Relaxed structures: Au3Pd on amorphous ZrO2

The learned potential PET-MAD made the oxide and the electrode by melting and quenching. DFT then relaxed the atoms toward forces of 0.1 eV/Å.

A periodic stack of oxide and electrode (Au56O84Pd18Zr42), relaxed in r2SCAN:
200
Lattice="10.5 0 0 0 10.5 0 0 0 27.39" pbc="T T T"
Zr 3.558 2.857 0.042
Zr 1.243 6.27 0.24
Zr 9.556 9.647 0.56
O 8.206 7.941 0.657
Zr 10.189 2.658 0.778
Zr 6.917 1.346 0.934
O 0.642 4.522 1.037
O 3.627 0.738 1.131
O 5.392 3.02 1.149
O 0.389 8.047 1.114
O 0.401 0.683 1.174
O 5.168 8.418 1.165
O 8.135 3.108 1.331
Zr 6.871 4.729 1.714
O 7.847 10.159 1.686
O 5.003 5.91 1.753
O 2.748 2.957 1.988
O 2.262 6.352 2.111
O 2.709 9.05 2.191
Zr 7.24 8.259 2.34
Zr 2.047 0.491 2.419
Zr 3.993 7.49 2.682
O 7.754 6.22 2.764
O 6.065 1.215 2.915
O 0.066 2.799 2.877
Zr 1.484 4.386 3.083
Zr 0.943 7.898 3.132
Zr 4.521 2.726 3.213
O 8.992 8.366 3.426
O 0.15 5.996 3.48
O 6.125 4.098 3.56
O 0.711 9.911 3.599
O 5.655 8.051 3.802
O 8.734 0.956 3.998
O 3.073 1.241 4.02
O 3.364 4.344 4.072
O 2.671 7.567 4.359
Zr 8.993 6.504 4.551
Zr 6.778 0.921 4.832
Zr 9.731 2.645 4.837
O 1.03 3.791 5.03
O 8.742 4.541 4.951
Zr 9.729 9.961 5.053
O 5.176 2.328 5.176
O 0.083 7.92 5.375
Zr 6.63 4.229 5.491
O 7.704 9.576 5.54
O 7.167 6.509 5.605
O 5.219 10.227 5.629
O 7.694 2.475 5.799
Zr 6.044 8.238 5.835
O 10.394 1.109 5.937
Zr 3.499 0.824 5.973
Zr 2.879 4.257 6.088
Zr 2.254 7.794 6.295
O 4.917 4.737 6.44
O 2.292 9.831 6.405
O 4.286 7.716 6.611
O 2.834 2.462 6.917
O 2.05 5.874 6.894
Au 6.403 9.987 8.386
Au 5.978 2.125 8.46
Au 5.847 4.869 8.464
Pd 5.203 7.544 8.61
Au 9.097 10.19 8.651
Au 7.93 7.629 8.821
Au 8.747 2.368 8.856
Pd 8.634 5.039 8.953
Au 1.268 10.467 9.02
Au 0.173 7.897 9.143
Pd 0.983 2.624 9.28
Au 0.937 5.277 9.334
Au 3.992 0.311 9.389
Au 2.841 8.303 9.749
Au 3.755 3.038 9.864
Au 3.773 5.714 10.278
Au 6.826 3.471 10.734
Pd 7.139 0.744 10.759
Pd 6.535 6.132 10.801
Au 5.944 8.761 10.93
Au 9.91 0.979 11.14
Pd 9.649 3.682 11.189
Au 9.337 6.341 11.236
Au 8.813 8.99 11.273
Au 2.139 1.257 11.464
Pd 1.869 3.991 11.674
Au 1.576 6.752 11.657
Au 4.861 1.631 12.176
Au 3.694 9.581 12.258
Pd 4.87 4.296 12.571
Au 4.789 7.033 12.875
Au 7.603 2.043 13.147
Au 7.677 4.752 13.091
Au 7.505 7.494 13.308
Au 6.387 10.03 13.396
Au 10.462 2.333 13.518
Au 10.459 5.059 13.598
Au 10.246 7.831 13.61
Pd 9.197 10.301 13.642
Au 1.523 10.473 13.836
Pd 2.75 2.53 13.903
Pd 2.401 7.914 13.912
Au 2.768 5.241 14.018
Au 5.314 2.043 14.971
Au 5.833 5.386 15.051
Pd 4.189 9.788 15.107
Au 8.383 3.207 15.542
Au 8.554 6.057 15.648
Pd 7.53 0.535 15.754
Au 6.478 8.358 15.776
Au 0.786 3.567 15.912
Au 0.92 6.448 15.919
Au 10.338 0.862 15.997
Au 3.858 7.084 16.022
Pd 9.277 8.735 16.051
Au 3.618 3.909 16.326
Au 1.625 9.163 16.297
Au 2.727 1.262 16.376
Au 6.328 3.808 17.301
Pd 5.249 0.472 17.379
Au 9.278 4.31 18.014
Au 8.61 1.595 18.111
Au 7.039 6.607 18.07
Au 7.574 9.48 18.198
Au 9.841 7.018 18.288
Au 4.835 8.465 18.304
Au 1.549 4.763 18.368
Au 4.314 5.626 18.361
Au 0.814 2.002 18.524
Au 2.135 7.516 18.482
Au 10.427 9.766 18.632
Pd 2.673 10.253 18.712
Pd 3.495 2.502 18.751
Pd 6.175 2.017 19.186
O 6.818 3.612 20.436
O 4.837 5.758 20.679
O 5.673 0.682 20.889
O 3.598 2.534 20.981
O 8.594 5.723 20.979
Zr 6.766 6.695 21.117
O 1.23 7.634 21.209
O 7.241 8.594 21.159
O 2.068 5.208 21.251
Zr 0.107 5.936 21.334
O 8.365 1.646 21.399
Zr 5.149 3.817 21.492
O 10.483 3.777 21.527
O 3.154 9.192 21.645
Zr 0.957 9.658 21.558
Zr 8.416 3.571 21.744
Zr 3.29 6.955 21.658
O 1.666 1.037 21.792
Zr 7.329 0.035 21.888
Zr 3.913 0.53 21.869
Zr 1.913 3.257 22.128
O 9.507 9.711 22.076
O 5.242 7.421 22.445
O 6.662 5.047 22.581
O 3.69 4.345 22.907
O 5.896 2.704 23.182
O 10.31 6.114 23.243
O 5.577 10.295 23.304
O 2.926 6.885 23.608
O 3.388 1.385 23.68
O 1.001 9.142 23.675
O 8.761 3.477 23.784
O 7.948 0.483 23.98
O 1.463 3.641 24.133
Zr 5.692 8.331 24.145
Zr 9.45 9.565 24.108
O 7.77 8.253 24.21
Zr 6.403 4.394 24.529
O 10.415 0.85 24.766
Zr 5.315 1.438 24.802
Zr 3.12 4.945 24.751
Zr 10.065 5.006 24.909
O 8.015 5.571 24.951
O 5.032 5.912 25
Zr 2.204 8.193 25.05
O 4.02 9.114 25.028
Zr 1.878 1.196 25.212
Zr 8.745 1.991 25.209
O 4.457 3.398 25.392
O 1.502 6.136 25.514
O 6.844 2.622 25.667
O 3.784 1.167 26.137
O 9.521 8.905 26.072
O 9.788 3.412 26.236
Zr 8.067 7.226 26.165
O 6.063 7.915 26.154
O 1.939 9.93 26.224
O 9.852 6.204 26.585
O 1.643 2.399 26.801
O 5.921 0.323 26.852
O 3.283 4.961 27.017
O 3.09 7.654 26.979
O 8.78 1.091 27.162
Zr 4.907 6.486 27.157
Zr 4.051 9.751 27.214
O 6.785 5.602 27.267

A periodic stack of oxide and electrode (Au56O84Pd18Zr42), relaxed in r2SCAN:
200
Lattice="10.5 0 0 0 10.5 0 0 0 27.5333" pbc="T T T"
O 5.802 7.224 0.01
Zr 2.579 3.187 0.142
O 3.235 1.158 0.409
Zr 9.785 3.301 0.374
Zr 7.255 5.878 0.404
O 1.101 4.411 0.941
O 0.389 7.2 1.139
O 8.023 2.728 1.334
O 3.276 6.397 1.286
Zr 9.227 8.809 1.311
O 0.368 1.98 1.436
O 9.021 5.054 1.392
O 6.072 1.057 1.796
Zr 2.217 8.366 1.758
O 3.721 3.203 1.968
O 6.226 4.985 1.958
O 0.611 9.608 1.969
O 3.745 9.633 2.294
Zr 4.145 1.207 2.374
O 8.228 7.562 2.443
O 8.743 10.417 2.47
Zr 4.194 5.133 2.638
Zr 0.358 5.594 2.562
Zr 0.061 0.837 2.992
Zr 7.782 4 3.019
O 6.288 9.266 3.421
O 2.183 1.115 3.511
O 2.071 4.904 3.586
O 2.584 7.757 3.624
O 4.946 6.726 3.687
Zr 7.157 0.649 3.755
O 6.424 2.811 3.793
O 9.643 4.536 3.814
O 8.988 1.978 3.911
O 0.126 6.93 4.19
Zr 4.438 8.796 4.157
O 4.862 0.753 4.312
Zr 7.463 7.873 4.355
O 4.41 4.266 4.575
O 7.36 5.659 4.608
O 8.262 9.681 4.964
O 0.273 0.12 5.143
Zr 2.244 0.782 5.438
Zr 2.327 4.143 5.455
Zr 1.751 7.335 5.464
O 3.023 9.386 5.536
O 0.906 2.629 5.624
Zr 5.473 2.604 5.626
Zr 9.404 5.594 5.611
Zr 5.32 5.904 5.664
O 5.788 7.906 5.656
O 7.175 1.508 5.788
Zr 9.337 2.096 5.945
O 3.319 6.123 6.022
O 3.429 2.36 6.074
O 8.688 7.431 6.103
O 0.886 5.447 6.161
O 8.867 3.909 6.525
Zr 9.584 9.326 6.484
O 5.72 4.242 6.806
O 0.816 8.377 6.869
O 9.379 0.65 7.343
Pd 5.322 4.472 8.982
Au 4.505 7.304 9.021
Au 3.784 10.139 9.03
Au 5.907 1.674 9.075
Au 3.131 2.438 9.064
Au 8.106 3.828 9.124
Au 2.487 5.241 9.062
Au 7.282 6.666 9.081
Pd 1.624 8.068 9.054
Au 6.555 9.413 9.07
Pd 1.07 0.407 9.225
Au 0.4 3.177 9.176
Au 10.106 5.971 9.18
Pd 9.294 8.712 9.236
Pd 8.682 0.989 9.287
Au 4.764 3.018 11.43
Pd 4.059 5.754 11.402
Au 1.266 6.484 11.441
Au 3.292 8.53 11.377
Au 0.494 9.252 11.427
Pd 5.41 0.159 11.482
Au 2.667 0.858 11.479
Au 10.36 1.554 11.495
Au 7.55 2.272 11.461
Au 2 3.718 11.512
Pd 9.661 4.329 11.51
Au 6.799 5.054 11.47
Au 8.89 7.096 11.524
Au 6.052 7.812 11.538
Au 8.162 9.936 11.506
Au 7.061 0.676 13.807
Au 4.285 1.43 13.841
Au 9.263 2.715 13.846
Au 6.381 3.496 13.824
Pd 3.638 4.187 13.823
Au 8.459 5.5 13.806
Au 2.95 6.908 13.788
Au 7.75 8.345 13.826
Au 4.905 9.047 13.774
Au 2.143 9.707 13.848
Pd 9.893 10.441 13.806
Au 1.552 2.085 13.887
Au 0.838 4.882 13.855
Au 0.119 7.686 13.876
Au 1.003 0.393 16.127
Au 8.12 3.88 16.149
Au 5.271 4.648 16.144
Au 7.351 6.749 16.09
Au 4.455 7.43 16.077
Pd 9.383 8.844 16.096
Au 6.592 9.608 16.13
Au 8.736 1.064 16.172
Pd 5.946 1.876 16.197
Au 2.505 5.383 16.217
Au 10.198 6.12 16.173
Au 3.786 10.255 16.173
Au 0.496 3.301 16.303
Au 3.265 2.63 16.418
Au 6.086 8.03 18.337
Pd 2.546 0.908 18.426
Au 7.021 5.075 18.4
Pd 9.032 7.219 18.439
Pd 3.274 8.6 18.376
Au 0.57 9.291 18.375
Au 5.363 0.381 18.485
Au 10.385 1.637 18.538
Au 7.61 2.269 18.507
Pd 8.278 9.973 18.454
Au 9.76 4.482 18.625
Au 4.043 5.884 18.633
Au 1.265 6.615 18.637
Pd 4.893 3.181 18.722
Pd 1.969 3.882 18.774
O 7.871 9.171 20.43
Au 6.097 6.358 20.482
O 4.416 0.025 20.628
O 5.478 3.492 20.964
O 1.937 4.38 20.985
Zr 9.766 8.742 20.961
O 8.861 3.486 21.155
Zr 2.549 6.762 21.238
Zr 6.033 9.467 21.27
O 9.848 0.167 21.493
O 1.429 8.594 21.542
O 9.307 6.607 21.557
O 4.028 8.09 21.592
Zr 10.345 4.712 21.723
Zr 3.742 3.47 21.921
Zr 3.001 9.992 22.014
O 6.922 0.493 22.303
O 2.805 1.647 22.259
Zr 7.159 3.563 22.29
O 6.513 7.662 22.281
O 3.733 5.577 22.45
O 1.119 6.235 22.659
O 9.352 8.781 23.101
Zr 8.849 0.367 23.177
O 4.81 9.748 23.191
O 8.927 4.687 23.345
O 5.453 2.718 23.364
Zr 8.211 6.659 23.383
O 6.502 5.104 23.464
O 0.812 3.768 23.573
O 7.968 2.3 23.749
Zr 4.893 7.532 23.683
O 1.778 10.188 23.727
O 2.745 7.581 23.909
Zr 0.824 8.326 23.998
O 10.353 1.403 24.137
O 3.304 3.583 24.077
Zr 2.318 5.373 24.147
Zr 5.824 0.896 24.196
Zr 1.917 1.804 24.205
O 9.879 6.768 24.605
Zr 9.57 3.234 24.747
O 6.904 7.473 24.735
O 7.377 10.24 24.827
O 3.737 0.94 25.017
O 4.397 5.935 24.983
Zr 5.412 4.046 25.17
O 4.703 8.483 25.576
O 6.069 2.192 25.932
O 0.578 8.51 25.934
O 1.918 6.026 26.04
O 1.426 2.601 26.09
O 9.849 4.646 26.26
Zr 6.854 8.727 26.287
O 6.852 4.784 26.396
O 8.873 2.177 26.478
Zr 10.486 6.645 26.548
Zr 3.766 10.222 26.591
O 4.007 4.296 26.841
Zr 3.857 6.774 26.825
O 5.669 10.352 26.962
O 8.52 7.422 27.194
O 2.88 8.532 27.37
Zr 7.182 1.322 27.509
O 8.117 9.962 27.498

A periodic stack of oxide and electrode (Au56O84Pd18Zr42), relaxed in r2SCAN:
200
Lattice="10.5 0 0 0 10.5 0 0 0 27.3762" pbc="T T T"
O 2.517 2.833 0.094
O 5.23 5.898 0.137
Zr 7.209 2.681 0.21
Zr 3.399 4.792 0.221
O 8.972 4.01 0.254
O 1.139 8.867 0.473
O 0.362 1.443 0.717
O 8.32 1.127 0.857
O 9.13 9.346 0.866
O 2.696 0.346 0.973
O 5.877 0.831 1.097
O 2.438 6.418 1.078
O 7.522 6.502 1.267
Zr 5.529 7.355 1.5
O 0.807 3.968 1.698
O 10.262 6.458 1.722
O 4.157 8.819 1.755
O 7.049 3.658 2.034
O 6.781 8.996 2.009
Zr 1.992 2.189 2.067
Zr 2.151 9.204 2.205
O 3.478 4.334 2.305
Zr 9.224 4.445 2.305
Zr 9.569 0.544 2.425
O 4.012 1.811 2.396
Zr 8.695 7.782 2.466
Zr 1.757 5.557 2.921
Zr 5.167 10.424 2.918
O 1.14 0.514 2.983
Zr 5.292 3.272 2.975
O 9.557 2.562 3.156
O 10.186 9.065 3.198
O 5.424 6.713 3.347
O 8.307 5.84 3.445
O 2.011 7.545 3.528
O 6.088 1.527 3.849
O 3.364 10.132 3.797
O 8.485 0.238 4.101
O 0.019 4.904 4.079
O 1.888 2.716 4.181
O 8.212 7.984 4.575
O 5.858 9.547 4.739
O 5.132 3.932 4.795
O 2.506 5.455 4.877
Zr 2.134 0.678 5.044
Zr 10.331 3.01 5.14
Zr 5.875 7.511 5.07
Zr 8.964 6.03 5.308
Zr 9.822 9.356 5.301
Zr 7.033 0.524 5.484
O 0.105 1.018 5.503
Zr 2.173 7.402 5.585
O 8.586 3.979 5.734
O 1.458 9.34 5.652
O 10.475 7.3 5.751
Zr 3.044 3.712 5.925
O 4.12 7.586 5.937
O 6.958 6.067 6.018
O 3.365 1.714 6.175
Zr 6.422 4.053 6.432
O 1.124 3.627 6.58
O 8.376 9.979 6.581
O 6.637 2.086 6.655
O 4.518 4.356 7.121
Au 2.021 6.379 8.632
Au 0.612 0.649 8.701
Pd 1.27 3.58 8.716
Au 9.719 5.57 8.746
Au 5.524 9.765 8.736
Pd 8.36 10.304 8.714
Au 3.432 1.396 8.756
Au 9.092 2.734 8.804
Au 10.421 8.337 8.818
Au 2.694 9.149 8.818
Pd 6.322 1.984 8.886
Au 7.636 7.59 8.871
Au 4.794 7.044 9.007
Pd 4.141 4.26 9.1
Au 6.981 4.829 9.081
Au 8.132 1.669 11.172
Au 2.439 3.391 11.191
Au 10.191 3.999 11.213
Pd 3.132 0.569 11.281
Au 0.425 1.239 11.339
Au 5.155 2.644 11.26
Au 9.384 6.781 11.306
Au 8.696 9.492 11.257
Au 4.397 5.494 11.449
Pd 1.637 6.183 11.37
Au 6.5 7.548 11.408
Au 3.735 8.305 11.4
Au 1.029 8.949 11.356
Au 5.888 10.418 11.371
Au 7.34 4.238 11.799
Au 1.905 1.852 13.621
Pd 9.555 2.503 13.567
Pd 3.97 3.894 13.62
Au 1.222 4.617 13.608
Pd 0.471 7.432 13.641
Au 10.25 10.221 13.635
Au 7.467 0.49 13.684
Au 4.683 1.116 13.673
Au 8.965 5.303 13.673
Au 6.005 5.973 13.672
Pd 3.229 6.755 13.673
Au 8.135 8.083 13.667
Pd 5.327 8.849 13.679
Pd 2.553 9.578 13.654
Au 8.301 3.668 15.848
Au 9.078 0.987 15.948
Pd 6.26 1.598 15.949
Au 3.474 2.331 15.926
Pd 0.633 3.062 15.906
Au 5.569 4.348 15.891
Au 2.764 5.146 15.943
Au 10.494 5.856 15.943
Au 2.042 7.973 15.929
Au 9.723 8.623 15.943
Au 1.355 0.3 15.952
Au 7.595 6.461 15.982
Au 4.802 7.255 15.954
Au 6.861 9.336 15.968
Pd 4.112 10.05 15.966
Au 2.164 3.555 18.239
Au 9.878 4.284 18.211
Au 2.882 0.766 18.329
Pd 0.041 1.519 18.317
Au 7.739 2.177 18.287
Au 5.007 2.877 18.283
Pd 7.092 4.94 18.289
Au 4.309 5.698 18.324
Pd 1.438 6.406 18.267
Au 9.15 7.043 18.34
Au 3.6 8.491 18.33
Au 0.736 9.234 18.274
Au 8.448 9.916 18.323
Au 5.659 0.059 18.375
Au 6.406 7.72 18.402
O 1.06 6.631 20.391
O 9.981 2.462 20.565
O 3.753 4.841 20.894
O 4.12 1.706 21.05
O 9.145 9.178 20.982
O 3.617 8.231 21.058
O 1.484 10.416 21.127
O 6.619 4.092 21.175
Zr 3.565 10.265 21.199
Zr 10.188 0.586 21.277
Zr 2.772 6.486 21.415
Zr 10.135 7.438 21.523
O 9.23 5.552 21.632
Zr 4.763 3.415 21.784
Zr 10.246 3.737 22.085
O 5.521 10.017 22.144
O 6.383 7.128 22.216
Zr 7.333 9.163 22.202
Zr 7.382 5.203 22.519
O 1.226 4.97 22.689
O 8.496 0.402 22.819
O 0.446 1.841 22.835
O 1.174 7.959 22.756
O 8.82 7.841 23.142
O 3.135 0.019 23.255
O 8.625 3.53 23.329
O 3.491 6.29 23.334
O 3.418 3.244 23.433
O 5.633 4.712 23.517
O 6.068 1.96 23.614
Zr 5.309 7.047 23.908
Zr 2.131 1.744 24.019
O 6.687 9.037 24.159
Zr 8.166 1.714 24.345
Zr 5.059 10.434 24.336
Zr 1.959 8.76 24.405
Zr 2.185 5.109 24.526
O 4.067 8.572 24.492
O 7.102 6.409 24.746
O 1.248 3.255 25.006
Zr 5.245 3.273 25.036
Zr 8.497 8.106 25.111
O 1.456 0.158 25.29
O 3.95 1.556 25.292
O 2.014 7.029 25.432
O 0.047 8.562 25.538
O 3.866 4.734 25.581
O 8.536 10.104 25.727
O 9.65 1.902 25.774
O 6.798 1.422 25.937
O 7.018 3.979 25.905
O 9.282 6.51 26.294
O 5.138 10.054 26.399
O 1.328 5.053 26.613
O 7.022 8.042 26.704
Zr 10.363 10.382 26.67
Zr 7.404 5.831 26.757
Zr 0.368 3.205 26.913
Zr 0.664 7.007 27.127
Zr 4.153 1.166 27.35
O 5.078 3.095 27.346
Zr 7.109 10.004 27.369

A periodic stack of oxide and electrode (Au56O84Pd18Zr42), relaxed in r2SCAN:
200
Lattice="10.5 0 0 0 10.5 0 0 0 27.3522" pbc="T T T"
O 5.819 4.061 0.069
Zr 6.959 8.934 0.072
Zr 3.357 9.795 0.066
O 7.827 0.258 0.195
O 8.365 3.358 0.199
Zr 7.434 5.527 0.157
Zr 6.526 2.05 0.303
Zr 3.93 6.166 0.481
O 1.935 6.3 0.612
O 10.132 1.544 0.97
O 0.314 4.012 1.238
O 8.027 7.516 1.166
O 2.324 0.404 1.312
O 3.594 8.185 1.319
O 10.252 9.302 1.315
O 4.999 1.653 1.688
O 3.208 4.376 1.71
O 10.467 6.773 1.944
O 5.871 9.315 1.945
O 7.783 4.887 2.111
O 5.232 6.335 2.126
O 7.41 2.019 2.233
Zr 9.077 3.187 2.211
Zr 0.685 0.434 2.446
Zr 1.383 5.315 2.415
Zr 3.69 2.684 2.824
Zr 9.204 8.079 2.921
Zr 6.444 0.438 3.142
Zr 4.538 8.112 3.143
O 8.268 9.922 3.289
O 1.987 1.754 3.53
Zr 6.463 5.413 3.519
O 9.893 1.752 3.564
O 2.64 6.773 3.564
O 10.126 4.356 3.665
O 5.008 3.942 3.896
O 7.728 7.004 4.043
O 0.267 9.527 3.981
O 4.821 1.382 4.303
O 2.289 4.18 4.265
O 3.193 9.224 4.455
O 5.777 9.351 4.473
O 10.296 6.995 4.575
O 5.187 6.701 4.749
Zr 0.65 2.9 4.851
O 7.467 4.232 4.912
Zr 1.559 7.997 4.882
O 7.358 1.321 4.974
Zr 9.091 0.291 5.104
Zr 3.597 5.398 5.277
Zr 9.185 5.427 5.409
Zr 5.899 2.784 5.571
Zr 6.892 7.938 5.885
Zr 4.453 10.22 5.856
O 0.025 1.382 6.023
O 8.388 9.182 6.017
O 10.459 4.229 6.234
O 2.383 6.639 6.21
O 4.675 4.222 6.452
O 7.901 6.38 6.67
O 5.085 1.375 6.817
O 5.378 8.829 6.886
Pd 1.625 8.068 7.582
Au 10.249 2.16 8.405
Au 7.578 3.035 8.465
Pd 8.142 5.626 8.662
Au 5.048 4.561 8.847
Pd 3.074 9.924 8.812
Au 7.973 0.436 8.871
Pd 5.211 1.625 8.908
Au 0.287 9.963 8.868
Au 2.413 1.993 9.024
Au 3.694 7.125 9.108
Au 8.38 8.306 9.057
Au 5.7 9.388 9.196
Au 2.221 4.673 9.42
Au 0.143 6.68 9.411
Pd 6.236 6.849 10.121
Au 9.804 4.135 10.327
Au 1.818 8.415 10.843
Pd 6.95 4.271 10.883
Au 9.666 1.313 10.961
Au 4.305 2.909 11.116
Au 3.021 0.478 11.358
Au 6.659 1.436 11.373
Pd 4.192 5.586 11.369
Pd 9.762 9.063 11.377
Au 8.627 6.44 11.501
Au 4.451 8.495 11.542
Pd 7.138 9.133 11.482
Pd 1.439 2.838 11.667
Au 1.347 5.706 11.849
Au 8.711 3.183 12.881
Au 0.708 0.399 13.114
Au 6.114 6.691 13.054
Au 8.369 0.39 13.369
Au 6.058 3.864 13.396
Au 3.181 4.02 13.437
Pd 4.498 1.527 13.529
Au 0.646 8.038 13.5
Au 3.245 6.803 13.7
Au 3.115 9.571 13.737
Au 9.938 5.503 13.85
Au 5.865 9.635 13.796
Au 8.36 8.114 13.851
Au 0.709 2.941 14.368
Au 7.49 5.641 15.268
Au 8.783 2.075 15.571
Au 4.752 5.097 15.597
Au 6.034 2.414 15.742
Pd 1.901 5.208 15.674
Au 9.748 9.909 15.682
Au 1.815 0.305 15.784
Au 3.22 2.658 15.844
Au 4.906 7.864 15.814
Au 1.986 7.948 15.957
Pd 4.477 0.073 16.055
Pd 9.752 7.208 16.085
Pd 7.138 10.282 16.101
Au 9.821 4.441 16.455
Au 0.409 1.477 17.762
Au 6.152 6.239 17.84
Au 7.39 3.634 18.111
Au 0.585 9.18 18.119
Au 2.04 3.872 18.198
Au 3.519 6.335 18.218
Au 0.877 6.396 18.243
Au 8.445 8.782 18.176
Pd 5.847 8.945 18.184
Au 3.245 9.097 18.206
Au 5.69 1.162 18.311
Pd 3.032 1.309 18.289
Au 4.714 3.758 18.277
Au 8.355 1.015 18.399
Au 8.711 6.117 18.466
Pd 9.958 3.679 18.965
O 0.212 10.037 20.676
O 0.307 3.037 20.844
O 5.211 7.435 20.774
O 2.773 1.323 21.03
O 7.569 5.811 20.956
O 7.11 2.297 21.102
O 5.551 10.201 21.104
O 10.498 6.678 21.16
Zr 7.377 0.348 21.287
O 4.682 4.398 21.407
O 2.684 8.233 21.367
Zr 6.725 4.097 21.642
Zr 0.615 1.235 21.703
Zr 0.653 8.477 21.744
Zr 0.063 4.816 21.79
Zr 3.821 6.471 21.762
Zr 6.914 7.383 21.813
Zr 3.705 10.117 21.929
O 8.173 9.019 21.983
Zr 3.308 3.028 22.115
O 2.199 4.921 22.099
O 9.219 1.172 22.428
O 8.67 4.197 22.717
O 1.787 10.067 22.947
O 5.482 6.446 23.102
O 1.526 2.422 23.192
O 4.094 1.34 23.273
O 6.924 0.413 23.406
O 6.359 3.392 23.515
O 3.037 7.032 23.698
O 7.99 7.109 23.72
O 10.465 8.578 23.709
O 4.472 9.203 23.675
O 0.232 5.349 23.753
Zr 8.144 2.151 23.935
O 3.571 3.812 24.04
Zr 8.493 9.194 24.151
Zr 2.11 5.36 24.529
Zr 8.807 5.439 24.522
Zr 2.006 8.749 24.698
Zr 5.268 0.38 24.832
Zr 5.091 7.421 24.931
O 9.019 0.465 25.027
Zr 2.439 2.031 25.011
O 9.264 3.377 25.085
O 6.556 8.986 25.224
Zr 5.332 3.852 25.271
O 3.03 0.048 25.43
O 7.005 5.166 25.449
O 6.699 1.972 25.559
O 1.222 6.918 25.558
O 4.104 5.569 25.789
O 4.28 2.204 25.937
O 1.638 3.849 25.87
O 0.739 1.45 26.036
O 3.594 8.13 26.068
O 9.005 8.634 26.249
O 9.341 5.817 26.564
O 1.142 9.223 26.556
Zr 10.409 3.178 26.764
Zr 9.874 0.002 26.859
O 5.916 7.059 26.946
O 5.258 10.384 26.907
Zr 0.154 7.403 27.287
